Relaxed point defects in SrSn2P2 (R-3m)

Each is one defect in a periodic cell, named by the atoms that it adds and removes. Nearby atoms may have rearranged, and its site needn't be the most stable one. Unless it was free, the lattice is the bulk crystal's, which may come from another functional.

One P vacancy (P19Sn20Sr10, charge -3), relaxed in r2SCAN+rVV10:
49
Lattice="4.1122 4.7484 8.7877 10.2805 -3.5613 0 6.1683 5.9355 -8.7877" pbc="T T T"
P 8.221 4.743 -6.839
P 12.338 4.735 -6.84
Sn 6.174 3.554 -5.537
Sn 10.264 3.564 -5.521
Sn 14.419 3.569 -5.518
Sn 8.222 7.094 -5.512
Sn 12.344 2.231 -3.295
Sn 4.044 2.352 -3.327
Sn 8.222 2.376 -3.169
Sn 10.3 5.943 -3.164
Sn 14.406 5.929 -3.18
Sn 6.15 5.956 -3.185
P 2.061 1.202 -1.947
P 6.165 1.223 -1.88
P 10.284 1.197 -1.903
P 14.402 1.184 -1.886
P 12.325 4.69 -1.911
P 16.469 4.749 -1.912
P 8.185 4.759 -1.866
P 10.296 8.329 -1.888
Sr 10.276 -3.55 -0.006
Sr 4.114 -0.006 0.01
Sr 8.231 -0.02 -0.007
Sr 12.355 0.014 0.032
Sr 12.349 7.122 -0.003
Sr 16.465 7.107 0.006
Sr 6.148 3.583 0.095
Sr 10.238 3.573 0.052
Sr 14.381 3.558 0.078
Sr 8.219 7.134 0.055
P 10.287 -1.188 1.97
P 4.075 2.297 1.963
P 8.237 2.315 1.97
P 12.256 2.37 1.982
P 10.349 5.935 1.953
P 14.377 5.978 1.971
P 18.542 5.987 1.963
Sn 7.95 4.941 2.844
Sn 14.604 1.317 2.89
Sn 16.475 4.475 2.925
Sn 6.167 1.166 3.258
Sn 10.25 1.194 3.295
Sn 12.35 4.769 3.268
Sn 12.471 0.103 5.473
Sn 14.411 3.537 5.463
Sn 6.172 3.638 5.464
Sn 10.175 3.626 5.526
P 12.327 2.393 6.824
P 8.226 2.387 6.885

One interstitial P atom (P21Sn20Sr10, charge -1), loosely relaxed in r2SCAN+rVV10:
51
Lattice="4.1122 4.7484 8.7877 10.2805 -3.5613 0 6.1683 5.9355 -8.7877" pbc="T T T"
P 8.219 4.72 -6.829
P 12.358 4.698 -6.841
Sn 14.361 3.467 -5.532
Sn 6.125 3.565 -5.52
Sn 10.312 3.561 -5.536
Sn 8.216 7.09 -5.536
Sn 8.173 2.357 -3.268
Sn 6.152 5.95 -3.284
Sn 4.12 2.328 -3.246
Sn 12.304 2.365 -3.236
Sn 10.277 5.928 -3.241
Sn 14.364 5.888 -3.188
P 10.229 1.144 -1.989
P 14.393 1.162 -1.974
P 8.112 4.767 -1.988
P 2.076 1.124 -1.945
P 6.163 1.141 -1.95
P 12.257 4.724 -1.932
P 16.562 4.759 -1.945
P 10.348 8.245 -1.864
Sr 10.069 3.579 -0.17
Sr 14.592 3.58 -0.171
Sr 12.322 -0.039 -0.124
Sr 4.125 -0.054 0.023
Sr 8.233 -0.042 0.001
Sr 6.124 3.507 0.024
Sr 8.244 7.097 0.025
Sr 16.493 7.093 0.024
Sr 10.291 10.636 0.03
Sr 12.351 7.028 0.069
P 12.342 3.164 1.418
P 10.194 -1.296 1.985
P 4.189 2.264 2.001
P 8.246 2.299 1.967
P 6.164 5.869 1.979
P 18.476 5.884 1.969
P 10.239 5.997 1.993
P 14.447 5.99 1.98
P 12.338 1.31 2.378
Sn 6.197 1.086 3.248
Sn 12.337 4.871 3.24
Sn 8.25 4.717 3.262
Sn 16.422 4.713 3.272
Sn 10.075 0.978 3.424
Sn 4.329 4.526 3.445
Sn 10.311 3.459 5.544
Sn 14.377 3.489 5.507
Sn 12.425 -0.05 5.59
Sn 6.238 3.464 5.617
P 8.272 2.29 6.923
P 12.374 2.332 6.865

One interstitial P atom (P21Sn20Sr10, charge -3), loosely relaxed in r2SCAN+rVV10:
51
Lattice="4.1122 4.7484 8.7877 10.2805 -3.5613 0 6.1683 5.9355 -8.7877" pbc="T T T"
P 11.901 5.034 -6.932
P 8.24 4.711 -6.808
Sn 13.6 3.133 -5.837
Sn 8.476 7.118 -5.579
Sn 6.227 3.475 -5.522
Sn 10.234 3.562 -5.539
P 15.479 4.699 -5.489
Sn 6.112 6.11 -3.438
Sn 8.283 2.318 -3.165
Sn 4.177 2.417 -3.212
Sn 12.417 2.405 -3.186
Sn 10.36 5.87 -3.186
Sn 14.358 5.972 -3.135
P 2.008 1.258 -1.989
P 8.297 4.718 -1.985
P 6.186 1.18 -1.899
P 14.556 1.208 -1.912
P 16.486 4.761 -1.86
P 10.315 8.308 -1.938
P 12.38 4.762 -1.789
P 9.992 1.038 -1.629
Sr 12.448 0.118 -0.158
Sr 3.991 0.158 -0.086
Sr 8.282 7.006 -0.058
Sr 6.29 3.543 -0.031
Sr 10.292 3.508 0.011
Sr 14.478 3.57 0.024
Sr 10.286 10.625 0.032
Sr 12.367 7.142 0.064
Sr 16.448 7.148 0.071
Sr 8.235 -0.215 0.456
P 10.828 -1.197 1.743
P 18.698 5.612 1.85
P 12.44 2.436 1.903
P 4.229 2.499 1.92
P 14.418 5.917 1.946
P 8.273 2.409 2.013
P 6.223 5.898 1.965
P 10.342 5.85 1.971
Sn 10.392 1.271 3.237
Sn 16.552 4.688 3.204
Sn 6.17 1.213 3.271
Sn 14.421 1.236 3.256
Sn 8.284 4.747 3.296
Sn 12.396 4.729 3.254
Sn 12.332 -0.011 5.592
Sn 6.178 3.588 5.557
Sn 10.279 3.569 5.628
Sn 14.319 3.65 5.647
P 12.325 2.363 6.931
P 8.201 2.481 6.952

One interstitial P atom (P21Sn20Sr10, charge -2, atomic moments summing to 0.5 μB), loosely relaxed in r2SCAN+rVV10:
51
Lattice="4.1122 4.7484 8.7877 10.2805 -3.5613 0 6.1683 5.9355 -8.7877" pbc="T T T"
P 8.245 4.629 -6.869
P 12.172 4.591 -6.794
Sn 8.356 7.039 -5.641
Sn 10.186 3.451 -5.524
Sn 6.179 3.576 -5.547
Sn 14.015 3.305 -5.39
Sn 10.34 5.866 -3.276
Sn 6.198 5.997 -3.306
Sn 4.185 2.39 -3.166
Sn 8.187 2.318 -3.126
Sn 12.263 2.333 -3.11
Sn 14.39 5.987 -3.135
P 2.08 1.187 -1.961
P 14.486 1.246 -1.956
P 8.271 4.763 -1.959
P 10.296 8.223 -2.031
P 12.36 4.73 -1.879
P 16.476 4.736 -1.893
P 10.08 1.045 -1.756
P 6.176 1.287 -1.721
Sr 10.281 10.499 -0.172
Sr 12.481 0.055 -0.13
Sr 10.281 3.532 -0.006
Sr 6.233 3.633 0.047
Sr 14.41 3.566 0.011
Sr 8.242 7.097 -0.007
Sr 12.358 7.088 -0.022
Sr 16.448 7.106 0.004
Sr 4.113 0.024 0.074
Sr 8.315 -0.128 0.385
P 10.78 -1.519 1.501
P 12.371 2.371 1.921
P 10.29 5.947 1.946
P 14.389 5.889 1.945
P 18.484 5.883 1.917
P 4.272 2.358 1.973
P 8.253 2.542 1.997
P 6.156 5.959 1.968
P 9.556 -0.767 3.08
Sn 12.363 4.74 3.245
Sn 14.409 1.15 3.26
Sn 6.273 1.157 3.253
Sn 16.447 4.716 3.271
Sn 8.22 4.843 3.274
Sn 10.305 1.62 3.413
Sn 12.268 0.002 5.508
Sn 6.209 3.541 5.525
Sn 14.342 3.561 5.617
Sn 10.29 3.674 5.656
P 12.306 2.372 6.888
P 8.243 2.461 6.918

One interstitial Sr atom (P20Sn20Sr11, charge +2), relaxed in r2SCAN+rVV10:
51
Lattice="4.1122 4.7484 8.7877 10.2805 -3.5613 0 6.1683 5.9355 -8.7877" pbc="T T T"
P 8.235 4.66 -6.878
P 12.237 4.755 -6.89
Sn 8.475 6.99 -5.769
Sn 14.076 3.375 -5.733
Sn 10.25 3.52 -5.538
Sn 6.147 3.557 -5.535
Sr 16.41 4.713 -4.399
Sn 4.088 2.317 -3.271
Sn 8.24 2.311 -3.265
Sn 12.335 2.375 -3.266
Sn 10.22 5.933 -3.258
Sn 6.174 5.561 -3.108
Sn 14.132 6.094 -3.023
P 2.043 1.186 -1.983
P 6.17 1.16 -1.99
P 10.319 1.203 -1.984
P 14.358 1.106 -1.939
P 8.249 4.642 -1.913
P 12.225 4.753 -1.912
P 10.358 8.289 -1.895
P 16.463 4.782 -1.632
Sr 4.084 0.019 -0.05
Sr 8.214 0.035 -0.014
Sr 12.373 0.001 -0.037
Sr 6.167 3.544 -0.026
Sr 10.292 3.553 0.022
Sr 14.393 3.558 0.001
Sr 8.239 7.064 0.016
Sr 12.352 7.095 0.046
Sr 16.437 7.162 0.01
Sr 10.28 10.649 -0.007
P 10.33 -1.183 1.619
P 4.233 2.356 1.908
P 8.21 2.446 1.909
P 12.392 2.439 1.914
P 18.447 5.835 1.915
P 6.132 5.893 1.971
P 10.281 5.938 1.988
P 14.397 5.92 1.973
Sn 10.311 1.488 3.072
Sn 16.409 4.684 3.243
Sn 6.233 1.176 3.256
Sn 14.394 1.168 3.265
Sn 8.208 4.774 3.26
Sn 12.363 4.778 3.26
Sn 10.294 3.544 5.52
Sn 6.169 3.588 5.538
Sn 14.418 3.592 5.537
Sn 12.574 0.135 5.752
P 8.197 2.463 6.879
P 12.379 2.454 6.871

One interstitial Sr atom (P20Sn20Sr11, charge +1, atomic moments summing to 0.5 μB), loosely relaxed in r2SCAN+rVV10:
51
Lattice="4.1122 4.7484 8.7877 10.2805 -3.5613 0 6.1683 5.9355 -8.7877" pbc="T T T"
P 8.209 4.643 -6.884
P 12.209 4.746 -6.889
Sn 8.456 7.005 -5.83
Sn 14.045 3.362 -5.73
Sn 10.231 3.516 -5.544
Sn 6.146 3.552 -5.53
Sr 16.392 4.718 -4.413
Sn 4.087 2.32 -3.255
Sn 12.33 2.383 -3.263
Sn 10.228 5.944 -3.255
Sn 8.24 2.311 -3.247
Sn 6.182 5.569 -3.102
Sn 14.145 6.092 -2.97
P 2.035 1.187 -1.976
P 6.161 1.152 -1.981
P 10.287 1.183 -1.973
P 14.368 1.112 -1.94
P 8.258 4.646 -1.916
P 12.231 4.751 -1.9
P 10.367 8.3 -1.89
P 16.479 4.785 -1.639
Sr 12.38 0.008 -0.05
Sr 4.068 0.028 -0.039
Sr 8.205 0.019 0.001
Sr 6.178 3.541 -0.03
Sr 10.294 3.55 0.01
Sr 14.407 3.563 -0.009
Sr 8.245 7.064 0.014
Sr 12.357 7.087 0.046
Sr 16.437 7.156 0.012
Sr 10.271 10.66 0.006
P 10.355 -1.175 1.621
P 4.248 2.366 1.901
P 8.218 2.449 1.906
P 12.41 2.448 1.903
P 18.442 5.832 1.909
P 6.145 5.898 1.963
P 10.282 5.935 1.983
P 14.4 5.914 1.968
Sn 10.326 1.493 3.053
Sn 16.417 4.675 3.237
Sn 6.235 1.171 3.251
Sn 14.406 1.159 3.262
Sn 8.211 4.77 3.251
Sn 12.368 4.771 3.255
Sn 10.281 3.546 5.525
Sn 6.18 3.592 5.549
Sn 14.405 3.597 5.549
Sn 12.579 0.137 5.74
P 12.368 2.442 6.877
P 8.205 2.473 6.896

One interstitial Sn atom (P20Sn21Sr10, charge +2), loosely relaxed in r2SCAN+rVV10:
51
Lattice="4.1122 4.7484 8.7877 10.2805 -3.5613 0 6.1683 5.9355 -8.7877" pbc="T T T"
P 8.18 4.686 -6.95
P 12.208 4.781 -6.928
Sn 14.096 3.422 -5.778
Sn 8.376 7.053 -5.819
Sn 6.123 3.527 -5.633
Sn 10.202 3.516 -5.621
Sn 16.366 4.524 -4.337
Sn 12.297 2.365 -3.363
Sn 10.211 5.939 -3.35
Sn 4.04 2.289 -3.349
Sn 8.219 2.28 -3.341
Sn 6.147 5.441 -3.272
Sn 14.185 6.078 -3.126
P 6.136 1.159 -2.068
P 14.326 1.103 -2.041
P 10.29 1.192 -2.045
P 8.231 4.64 -2.017
P 12.213 4.727 -2.023
P 10.291 8.275 -1.973
P 16.424 4.879 -1.704
Sr 4.065 0.039 -0.117
Sr 8.181 0.022 -0.095
Sr 12.345 -0.01 -0.11
Sr 6.15 3.538 -0.101
Sr 14.368 3.554 -0.086
Sr 8.182 7.07 -0.072
Sr 10.252 3.532 -0.045
Sr 12.295 7.074 -0.032
Sr 16.394 7.2 -0.017
P 10.287 -1.181 1.601
P 12.353 2.397 1.836
P 4.185 2.39 1.859
P 8.167 2.391 1.856
P 18.446 5.837 1.863
P 6.112 5.889 1.885
P 10.23 5.914 1.912
P 14.347 5.909 1.898
Sn 10.276 1.267 3.021
Sn 6.178 1.193 3.208
Sn 14.361 1.191 3.195
Sn 8.163 4.725 3.188
Sn 12.316 4.727 3.182
Sn 16.381 4.684 3.172
Sn 10.243 3.53 5.446
Sn 6.121 3.571 5.489
Sn 14.371 3.573 5.468
Sn 12.461 0.12 5.642
P 6.12 5.922 6.745
P 8.157 2.451 6.829
P 12.325 2.451 6.799
Sr 14.345 1.159 8.694

One interstitial Sn atom (P20Sn21Sr10, charge +1, atomic moments summing to 0.6 μB), loosely relaxed in r2SCAN+rVV10:
51
Lattice="4.1122 4.7484 8.7877 10.2805 -3.5613 0 6.1683 5.9355 -8.7877" pbc="T T T"
P 8.209 4.71 -6.99
P 12.218 4.845 -6.904
Sn 6.109 3.432 -5.776
Sn 14.199 3.522 -5.797
Sn 8.35 7.065 -5.801
Sn 10.2 3.548 -5.628
Sn 16.419 4.122 -4.017
Sn 12.322 2.383 -3.366
Sn 4.001 2.307 -3.334
Sn 8.25 2.291 -3.33
Sn 6.141 5.028 -3.312
Sn 10.228 5.952 -3.344
Sn 14.277 6.135 -3.186
P 6.134 1.201 -2.056
P 10.308 1.169 -2.055
P 12.254 4.757 -2.055
P 14.275 1.103 -1.972
P 8.287 4.632 -1.961
P 10.253 8.319 -2.007
P 16.406 5.07 -1.674
Sr 12.309 -0.037 -0.063
Sr 4.068 0.081 -0.117
Sr 8.186 0.054 -0.085
Sr 6.169 3.548 -0.062
Sr 10.293 3.457 -0.09
Sr 14.366 3.576 -0.096
Sr 8.16 7.092 -0.124
Sr 12.283 7.085 -0.089
Sr 16.368 7.306 0.027
P 10.239 -1.203 1.691
P 10.22 5.779 1.755
P 18.423 5.884 1.83
P 4.168 2.417 1.874
P 8.193 2.364 1.883
P 12.344 2.35 1.853
P 6.117 5.922 1.866
P 14.325 5.928 1.883
Sn 10.265 1.134 3.126
Sn 8.191 4.72 3.142
Sn 12.283 4.705 3.133
Sn 16.387 4.73 3.148
Sn 6.183 1.232 3.219
Sn 14.368 1.218 3.182
Sn 6.101 3.589 5.48
Sn 10.229 3.583 5.463
Sn 14.37 3.586 5.452
Sn 12.396 0.209 5.59
P 6.094 5.924 6.748
P 8.143 2.5 6.829
P 12.324 2.508 6.81
Sr 14.331 1.17 8.691

P in place of one Sr atom (P21Sn20Sr9, charge -3), relaxed in r2SCAN+rVV10:
50
Lattice="4.1122 4.7484 8.7877 10.2805 -3.5613 0 6.1683 5.9355 -8.7877" pbc="T T T"
P 12.327 4.727 -6.854
P 8.304 4.684 -6.786
Sn 14.523 3.458 -5.784
Sn 6.135 3.576 -5.618
Sn 8.176 7.076 -5.633
Sn 10.275 3.64 -5.414
Sn 12.331 2.313 -3.304
Sn 6.174 5.937 -3.271
Sn 14.383 5.958 -3.265
Sn 8.168 2.35 -3.242
Sn 3.958 2.309 -3.086
Sn 10.271 6.055 -3.109
P 6.121 1.132 -1.962
P 16.433 4.744 -1.959
P 10.255 1.209 -1.933
P 14.424 1.212 -1.943
P 8.215 4.717 -1.946
P 12.339 4.745 -1.943
P 1.662 1.062 -1.489
P 10.225 8.766 -1.48
Sr 4.029 -0.005 0.029
Sr 8.249 -0.043 0.015
Sr 12.349 0.045 0.01
Sr 6.161 3.54 -0.015
Sr 10.279 3.563 0.004
Sr 14.396 3.589 0.021
Sr 8.201 7.079 -0.004
Sr 16.528 7.117 -0.017
Sr 12.32 7.175 0.002
P 10.357 -1.735 1.373
P 18.972 6.08 1.398
P 10.302 5.922 1.938
P 4.123 2.374 1.957
P 8.211 2.395 1.952
P 12.343 2.413 1.96
P 6.13 5.91 1.953
P 14.429 5.984 1.977
Sn 10.277 1.079 3.101
Sn 16.597 4.811 3.084
Sn 6.176 1.169 3.264
Sn 14.383 1.179 3.269
Sn 8.225 4.802 3.304
Sn 12.374 4.779 3.254
Sn 10.302 3.454 5.406
Sn 12.363 0.058 5.608
Sn 14.418 3.563 5.598
Sn 6.071 3.649 5.74
P 12.276 2.425 6.808
P 8.239 2.395 6.853
P 4.112 4.742 8.768

P in place of one Sr atom (P21Sn20Sr9, charge -5), loosely relaxed in r2SCAN+rVV10:
50
Lattice="4.1122 4.7484 8.7877 10.2805 -3.5613 0 6.1683 5.9355 -8.7877" pbc="T T T"
P 6.251 5.944 -8.672
P 12.28 4.755 -6.871
P 8.316 4.714 -6.756
Sn 14.469 3.52 -5.777
Sn 6.137 3.663 -5.63
Sn 8.159 7.177 -5.599
Sn 10.263 3.551 -5.486
Sn 12.295 2.315 -3.31
Sn 4.094 2.385 -3.305
Sn 10.244 5.921 -3.276
Sn 8.106 2.353 -3.192
Sn 6.123 5.978 -3.24
Sn 14.365 5.99 -3.23
P 2.116 1.271 -1.98
P 10.246 8.225 -2.021
P 6.094 1.217 -1.907
P 10.223 1.236 -1.884
P 14.384 1.22 -1.935
P 8.174 4.782 -1.919
P 12.276 4.751 -1.911
P 16.412 4.804 -1.925
Sr 3.962 0.041 0.002
Sr 8.184 -0.034 -0.009
Sr 12.305 0.042 0.018
Sr 6.13 3.591 0
Sr 10.239 3.592 0.043
Sr 14.349 3.599 0.039
Sr 16.444 7.139 0.01
Sr 8.166 7.169 0.036
Sr 12.241 7.225 -0.003
P 10.391 -1.734 1.366
P 19.02 6.167 1.382
P 8.186 2.371 1.93
P 6.103 5.944 1.947
P 14.313 5.949 1.936
P 4.094 2.41 1.952
P 12.303 2.425 1.98
P 10.25 5.966 1.959
Sn 16.497 4.832 3.093
Sn 10.272 1.053 3.189
Sn 6.153 1.202 3.236
Sn 14.417 1.24 3.249
Sn 12.284 4.784 3.297
Sn 8.391 4.643 3.417
Sn 10.359 3.197 5.495
Sn 6.076 3.59 5.59
Sn 12.312 0.191 5.667
Sn 14.4 3.545 5.661
P 8.152 2.407 6.868
P 12.927 2.046 7.482

Sr in place of one P atom (P19Sn20Sr11, charge -1), loosely relaxed in r2SCAN+rVV10:
50
Lattice="4.1122 4.7484 8.7877 10.2805 -3.5613 0 6.1683 5.9355 -8.7877" pbc="T T T"
P 14.509 1.375 -6.932
P 8.187 4.735 -6.843
P 12.345 4.749 -6.849
Sn 6.163 3.541 -5.566
Sn 10.244 3.641 -5.538
Sn 14.449 3.63 -5.55
Sn 8.167 7.029 -5.53
Sn 12.365 2.27 -3.377
Sn 8.222 2.43 -3.223
Sn 10.273 5.899 -3.186
Sn 14.41 5.852 -3.204
Sn 6.166 5.995 -3.206
Sn 4.291 2.504 -3.062
P 10.266 1.242 -1.978
P 2.123 1.192 -1.864
P 6.228 1.231 -1.877
P 14.42 1.259 -1.861
P 12.328 4.702 -1.946
P 16.427 4.708 -1.883
P 8.164 4.777 -1.895
P 10.224 8.279 -1.896
Sr 12.325 -0.001 -0.052
Sr 10.236 3.561 -0.091
Sr 12.349 7.145 -0.092
Sr 16.481 7.12 -0.083
Sr 4.135 -0.062 -0.029
Sr 8.257 -0.058 -0.039
Sr 14.365 3.574 0.144
Sr 8.184 7.108 0.134
Sr 6.148 3.598 0.167
P 3.989 2.176 1.887
P 8.279 2.185 1.88
P 12.123 2.355 1.885
P 10.506 5.898 1.868
P 14.355 6.143 1.864
P 10.311 -1.191 1.954
Sn 8.464 4.619 2.73
Sn 14.141 1.027 2.784
Sn 16.487 5.031 2.756
Sn 6.151 1.164 3.237
Sn 12.46 4.769 3.228
Sn 10.234 1.121 3.276
Sr 6.179 5.941 3.978
Sn 12.436 0.084 5.414
Sn 10.129 3.648 5.397
Sn 14.198 3.656 5.641
Sn 6.128 3.34 5.664
P 8.249 2.342 6.812
P 12.298 2.385 6.799
Sr 4.158 4.778 8.722

Sr in place of one P atom (P19Sn20Sr11, charge -3), loosely relaxed in r2SCAN+rVV10:
50
Lattice="4.1122 4.7484 8.7877 10.2805 -3.5613 0 6.1683 5.9355 -8.7877" pbc="T T T"
P 14.527 1.346 -6.943
P 8.192 4.74 -6.804
P 12.434 4.791 -6.795
Sn 6.155 3.533 -5.533
Sn 14.453 3.569 -5.518
Sn 10.314 3.711 -5.519
Sn 8.171 7.041 -5.507
Sn 12.368 2.279 -3.356
Sn 8.234 2.439 -3.239
Sn 14.413 5.842 -3.172
Sn 6.164 5.995 -3.171
Sn 4.291 2.416 -3.057
Sn 10.253 5.918 -3.128
P 6.263 1.224 -1.86
P 14.419 1.224 -1.861
P 10.248 1.324 -1.943
P 12.313 4.718 -1.882
P 16.42 4.707 -1.866
P 10.241 8.291 -1.885
P 2.306 0.964 -1.825
P 8.142 4.814 -1.839
Sr 12.325 -0.178 -0.223
Sr 12.354 7.15 -0.055
Sr 16.572 7.151 -0.14
Sr 4.225 -0.153 0.035
Sr 8.305 -0.004 0.011
Sr 10.22 3.597 -0.014
Sr 8.166 7.128 0.14
Sr 6.124 3.599 0.18
Sr 14.299 3.586 0.22
P 11.924 1.929 1.657
P 14.52 6.414 1.766
P 4.01 2.15 1.891
P 10.428 5.948 1.921
P 10.272 -1.267 1.968
P 8.235 2.244 1.958
Sn 14.054 1.037 2.665
Sn 16.452 5.069 2.726
Sn 8.368 4.688 2.846
Sn 12.596 4.659 2.842
Sn 10.182 1.025 3.266
Sn 6.157 1.189 3.283
Sr 5.976 6.011 4.094
Sn 12.465 0.129 5.427
Sn 10.24 3.676 5.376
Sn 13.866 3.975 5.429
Sn 6.219 3.339 5.689
P 8.296 2.308 6.804
P 12.357 2.448 6.811
Sr 4.196 4.765 8.704

Sr in place of one P atom (P19Sn20Sr11, charge -2, atomic moments summing to 0.5 μB), loosely relaxed in r2SCAN+rVV10:
50
Lattice="4.1122 4.7484 8.7877 10.2805 -3.5613 0 6.1683 5.9355 -8.7877" pbc="T T T"
P 14.461 1.385 -6.945
P 8.2 4.73 -6.854
P 12.359 4.779 -6.853
Sn 6.141 3.534 -5.596
Sn 14.431 3.631 -5.562
Sn 10.261 3.656 -5.57
Sn 8.177 7.02 -5.541
Sn 12.374 2.268 -3.366
Sn 8.237 2.419 -3.225
Sn 10.268 5.891 -3.174
Sn 14.407 5.863 -3.196
Sn 6.173 6.004 -3.186
Sn 4.322 2.537 -3.051
P 10.296 1.236 -1.971
P 2.097 1.176 -1.862
P 6.234 1.244 -1.87
P 12.33 4.697 -1.931
P 16.431 4.741 -1.873
P 8.168 4.779 -1.887
P 10.208 8.255 -1.881
P 14.443 1.272 -1.84
Sr 12.344 -0.025 -0.062
Sr 10.248 3.555 -0.082
Sr 12.345 7.143 -0.092
Sr 16.455 7.154 -0.083
Sr 4.133 -0.06 -0.041
Sr 8.27 -0.054 -0.043
Sr 8.179 7.114 0.146
Sr 6.158 3.602 0.17
Sr 14.354 3.59 0.175
P 14.356 6.196 1.844
P 10.311 -1.21 1.945
P 4.01 2.175 1.888
P 8.292 2.187 1.881
P 12.105 2.263 1.874
P 10.502 5.895 1.86
Sn 8.465 4.606 2.724
Sn 16.444 5.045 2.748
Sn 14.147 1.022 2.791
Sn 6.173 1.178 3.241
Sn 12.474 4.734 3.159
Sn 10.235 1.082 3.274
Sr 6.2 5.96 4.004
Sn 12.412 0.08 5.438
Sn 10.144 3.668 5.384
Sn 6.092 3.341 5.672
Sn 14.198 3.651 5.651
P 8.234 2.351 6.8
P 12.287 2.377 6.811
Sr 4.141 4.76 8.73

P in place of one Sn atom (P39Sn37Sr19, charge +1), relaxed in r2SCAN+rVV10:
95
Lattice="4.1122 -9.4967 8.7877 -10.2805 -5.9355 8.7877 4.1122 -11.8709 -8.7877" pbc="T T T"
P 2.061 -13.047 -6.842
Sn 4.121 -14.216 -5.524
Sn 2.079 -10.685 -5.527
Sn -2.062 -15.435 -3.252
Sn 2.059 -15.444 -3.27
Sn 0.01 -11.851 -3.264
Sn 2.039 -8.356 -3.268
P 4.094 -11.87 -2.835
P 0.016 -16.612 -1.956
P 4.102 -16.626 -1.963
P -2.051 -13.055 -1.957
P 2.174 -13.008 -2.002
P 0.01 -9.498 -1.952
P 2.06 -5.963 -1.957
Sr -2.052 -17.81 -0.012
Sr 2.064 -17.816 -0.004
Sr 6.165 -17.806 -0.007
Sr -4.124 -14.239 -0.018
Sr 0.013 -14.226 -0.013
Sr 4.098 -14.243 0.014
Sr -2.067 -10.674 -0.014
Sr 2.057 -10.678 0.01
Sr -0.007 -7.106 0
P -4.113 -18.984 1.938
P 0.014 -18.988 1.949
P -6.167 -15.423 1.937
P -2.07 -15.425 1.942
P -0.012 -11.858 1.947
P -4.13 -11.848 1.925
P -2.058 -8.292 1.946
P 4.139 -19 1.966
P 2.048 -15.436 1.959
P 4.103 -11.861 1.96
P 2.052 -8.287 1.951
P -0.003 -4.71 1.963
Sn -2.054 -20.182 3.23
Sn 2.064 -20.186 3.244
Sn -0.01 -16.61 3.244
Sn 4.123 -16.618 3.249
Sn -6.163 -13.044 3.232
Sn -2.066 -13.045 3.235
Sn 2.055 -13.049 3.249
Sn -4.109 -9.485 3.242
Sn -0.007 -9.485 3.247
Sn -2.051 -5.92 3.249
Sn 2.067 -5.918 3.247
Sn -4.127 -16.617 3.256
Sn -4.168 -21.378 5.51
Sn -0.015 -21.367 5.535
Sn -2.087 -17.783 5.511
Sn 2.034 -17.809 5.545
Sn -4.103 -14.27 5.512
Sn 4.105 -14.261 5.538
Sn -0.009 -14.246 5.532
Sn -6.177 -10.703 5.531
Sn -2.064 -10.695 5.542
Sn 2.048 -10.689 5.539
Sn -4.122 -7.135 5.543
Sn -0.013 -7.138 5.537
P -2.088 -22.539 6.829
P -0.033 -18.991 6.83
P -4.3 -18.898 6.758
P -6.139 -15.611 6.77
P -2.061 -15.441 6.823
P 2.046 -15.438 6.834
P -4.118 -11.905 6.823
P -0.003 -11.885 6.833
P 4.105 -11.878 6.828
P -6.17 -8.33 6.83
P -2.053 -8.324 6.832
P 2.052 -8.315 6.833
Sr -2.092 -20.162 8.771
Sr -4.116 -16.619 8.806
Sr -0.004 -16.615 8.781
Sr -6.168 -13.094 8.767
Sr -2.06 -13.059 8.784
Sr 2.057 -13.053 8.791
Sr -8.233 -9.494 8.779
Sr -4.114 -9.505 8.774
Sr 0.001 -9.5 8.786
P -4.121 -21.355 10.73
P -2.055 -17.799 10.736
P -4.115 -14.242 10.733
P -0.003 -14.239 10.731
P -6.173 -10.7 10.714
P -2.062 -10.681 10.731
Sn -4.104 -18.983 12.039
Sn -6.161 -15.422 12.04
Sn -2.052 -15.42 12.036
Sn -4.103 -11.866 12.031
Sn 0.007 -11.862 12.027
Sn -4.12 -16.626 14.33
Sn -6.185 -13.056 14.328
P -4.107 -14.251 15.617
Sr -6.164 -15.432 17.558
